Relaxed surfaces of SbSnNb2FO7 (P21)

Miller indices refer to the conventional cell with roughly a = 5.0 Å, b = 12.2 Å, c = 5.6 Å, beta = 90.5°. A slab's termination, or an adsorbate's site, needn't be the most stable one. Unless it was free, the lattice is the bulk crystal's, which may come from another functional.

A (001) slab (4 F, 8 Nb, 28 O, 4 Sb and 4 Sn atoms), relaxed in r2SCAN with the first 23 atoms held:
48
Lattice="4.9734 0 0 0 12.1523 0 0 0 24.9035" pbc="T T F"
O 1.66 7.415 10.231
O 1.373 2.601 10.25
O 3.273 11.114 10.321
O 3.922 3.807 10.512
Nb 2.38 9.132 10.545
Sb 0.336 6.006 10.747
Sb 4.637 12.082 11.38
Nb 2.594 3.056 11.582
O 1.052 9.884 11.614
O 1.701 5.038 11.805
O 3.314 1.339 11.895
O 3.601 8.677 11.876
O 1.067 2.666 13.041
F 0.751 7.457 13.008
O 4.084 11.094 13.082
Nb 4.863 9.25 13.331
O 3.489 3.821 13.359
Sn 2.55 5.841 13.606
Sn 2.333 11.917 14.139
Nb 0.02 3.174 14.414
O 1.394 9.898 14.385
O 0.799 5.018 14.662
O 3.817 8.743 14.704
F 0.271 8.367 6.376
Sn 2.002 4.98 7.162
O 1.057 3.099 7.294
O 3.992 10.956 7.434
O 3.525 3.902 7.921
Nb 4.877 9.442 7.877
Sn 2.508 12.066 8.505
Nb 0.018 3.225 8.795
O 1.469 9.97 8.758
F 4.312 1.296 8.974
O 0.863 5.056 9.056
O 3.847 8.58 9.055
F 3.949 1.533 14.801
O 1.241 2.437 15.817
O 3.245 11.108 15.872
O 1.642 7.376 16.021
O 3.926 4.046 16.134
Nb 2.229 9.118 16.1
Sb 0.137 5.92 16.405
Nb 2.358 3.344 17.013
O 0.85 10.068 16.975
O 1.366 4.906 17.539
O 3.374 9.178 17.607
Sb 4.219 10.98 17.576
O 2.792 2.305 18.318

A (010) slab (4 F, 8 Nb, 28 O, 4 Sb and 4 Sn atoms), relaxed in r2SCAN with the first 16 atoms held:
48
Lattice="7.4437 0 0 0.9185 7.5074 0 0 0 26.9323" pbc="T T F"
F 2.221 3.045 12.015
F 6.402 6.798 12.015
O 6.983 1.799 12.058
O 3.72 5.552 12.058
Sb 7.462 0.461 13.466
Sb 4.199 4.215 13.466
Sn 3.852 0.257 13.631
Sn 0.589 4.01 13.631
O 5.768 0.797 14.434
O 2.505 4.551 14.434
O 0.94 1.996 14.455
O 5.121 5.75 14.455
O 3.422 1.127 15.651
O 5.287 3.321 15.665
O 7.603 4.881 15.651
O 2.024 7.075 15.665
Sn 7.671 3.522 7.69
Sn 4.507 7.195 7.719
Sb 3.96 3.445 7.815
O 3.096 1.724 8.388
O 5.732 2.85 8.368
O 7.158 5.337 8.424
O 2.745 6.482 8.463
O 3.21 4.052 9.527
O 0.725 2.659 9.566
O 4.965 6.506 9.648
O 6.363 0.407 9.686
Nb 6.723 5.838 10.173
Nb 2.477 2.102 10.321
Nb 2.945 5.958 10.302
Nb 6.23 2.06 10.375
O 1.992 0.438 10.798
O 4.356 2.001 10.784
O 6.22 4.194 10.777
O 1.197 5.727 10.803
Nb 5.802 5.181 16.342
Nb 1.623 1.558 16.36
Nb 5.169 1.62 16.442
Nb 2.094 5.376 16.399
O 1.92 3.267 16.789
O 3.901 5.333 16.846
O 7.145 1.304 17.054
O 6.281 6.935 17.067
F 6.212 4.406 18.009
O 1.279 5.914 18.021
F 1.972 0.739 18.056
O 4.755 1.831 18.109
Sb 7.622 7.449 18.51

A (10-1) slab (6 F, 12 Nb, 42 O, 6 Sb and 6 Sn atoms), relaxed in r2SCAN with the first 24 atoms held:
72
Lattice="7.4437 0 0 0 12.1523 0 0 0 25.5276" pbc="T T F"
Sn 6.854 6.311 11.144
O 4.368 2.269 11.319
Sb 3.244 6.146 11.348
O 1.071 3.41 11.379
F 1.302 10.771 11.596
O 4.938 7.114 11.684
O 7.284 8.331 12.014
Nb 1.624 8.979 12.457
Nb 5.356 9.096 12.505
O 3.55 9.551 12.457
O 0.022 1.058 12.645
O 3.723 4.738 12.686
O 6.064 10.814 12.842
O 2.322 7.135 12.883
Nb 4.432 3.02 13.023
Nb 0.721 2.902 13.07
O 6.238 3.475 13.071
O 2.503 2.255 13.514
O 4.849 1.038 13.844
F 1.042 4.695 13.932
O 1.274 9.486 14.149
Sb 6.544 0.07 14.179
O 5.42 8.345 14.208
Sn 2.933 0.235 14.384
Sn 3.791 7.585 6.604
F 5.568 9.12 6.869
O 1.959 8.348 7.049
Sb 7.188 4.423 7.238
O 0.769 2.74 7.51
O 5.475 3.631 7.751
O 4 8.184 8.564
O 0.166 9.747 8.665
Nb 1.968 9.176 8.758
O 4.322 1.081 8.931
Nb 5.864 8.833 8.883
O 2.836 10.826 8.871
O 0.404 4.739 9.072
O 3.004 3.437 9.239
O 6.551 7.209 9.251
Nb 4.936 2.806 9.39
Nb 1.24 2.978 9.361
O 6.703 2.233 9.835
O 1.607 1.026 9.96
Sb 3.325 0.005 10.266
F 5.164 4.659 10.275
O 1.99 8.333 10.418
O 5.404 9.648 10.433
Sn 7.114 0.188 10.617
Sn 2.674 6.264 14.911
O 0.354 2.257 15.109
O 4.384 3.572 15.095
Sb 6.463 6.081 15.261
F 4.624 10.735 15.253
O 0.738 7.103 15.567
O 3.085 8.31 15.692
Nb 4.852 8.882 16.138
Nb 1.105 9.054 16.167
O 3.236 1.133 16.277
O 6.784 9.513 16.289
O 1.94 10.815 16.456
Nb 3.924 2.757 16.645
O 5.466 7.157 16.596
O 6.952 4.749 16.657
Nb 0.376 3.1 16.77
O 2.178 3.67 16.863
O 5.788 2.107 16.963
O 4.313 9.707 17.777
O 1.575 8.817 18.018
Sb 2.6 10.499 18.29
O 0.385 2.271 18.479
F 4.22 3.044 18.659
Sn 5.997 1.508 18.924

A (100) slab (6 F, 12 Nb, 42 O, 6 Sb and 6 Sn atoms), relaxed in r2SCAN:
72
Lattice="5.6189 0 0 0 12.1523 0 0 0 31.2627" pbc="T T F"
F 3.441 9.719 6.692
O 3.352 7.196 8.379
Nb 3.18 8.999 8.408
Sb 5.079 5.868 8.542
O 1.545 9.42 9.067
O 4.327 2.072 9.434
O 0.625 4.401 9.564
O 4.46 9.573 9.577
O 3.839 4.885 9.78
O 0.218 7.135 9.842
Sn 3.418 0.322 10.381
Nb 4.866 3.324 10.629
Nb 0.406 8.917 10.727
Sn 2.022 5.313 10.928
O 0.55 10.739 11.328
O 4.835 1.086 11.676
O 2.071 8.433 11.678
O 0.712 3.486 11.897
O 3.371 3.541 11.879
O 4.883 8.319 12.131
O 1.98 0.996 12.241
F 3.494 10.732 12.384
Sb 0.309 12.055 12.768
Nb 3.191 8.922 13.132
Nb 2.09 2.681 13.175
Sb 5.12 6.147 13.45
F 1.914 4.63 13.965
O 3.413 7.097 13.996
O 0.584 2.219 14.284
O 1.842 9.44 14.288
O 3.37 2.216 14.493
O 4.639 9.549 14.498
O 4.723 4.706 14.797
O 0.569 7.096 14.81
Sn 3.074 0.09 15.598
Nb 5.001 3.039 15.611
Sn 2.305 6.166 15.665
Nb 0.378 9.115 15.652
O 4.81 1.02 16.453
O 0.656 10.782 16.466
O 0.74 3.472 16.765
O 2.009 8.292 16.77
O 3.537 3.364 16.974
O 4.795 8.295 16.978
O 1.966 1.021 17.267
F 3.465 10.706 17.297
Sb 0.259 0.071 17.813
Nb 2.188 2.846 18.131
Nb 3.289 8.757 18.088
Sb 5.07 5.979 18.495
F 1.885 4.656 18.878
O 3.399 7.072 19.022
O 0.497 2.243 19.131
O 2.008 9.617 19.384
O 4.667 9.562 19.365
O 3.308 2.356 19.585
O 0.544 7.162 19.587
O 4.829 4.663 19.935
Sn 3.357 11.389 20.335
Nb 4.973 2.841 20.536
Nb 0.513 9.4 20.633
Sn 1.961 6.398 20.882
O 5.161 1.059 21.42
O 1.54 10.961 21.483
O 0.919 3.497 21.685
O 4.754 10.477 21.698
O 1.052 8.149 21.829
O 3.835 3.344 22.196
Sb 0.3 11.944 22.72
O 2.027 1.12 22.884
Nb 2.199 2.922 22.854
F 1.938 3.643 24.571
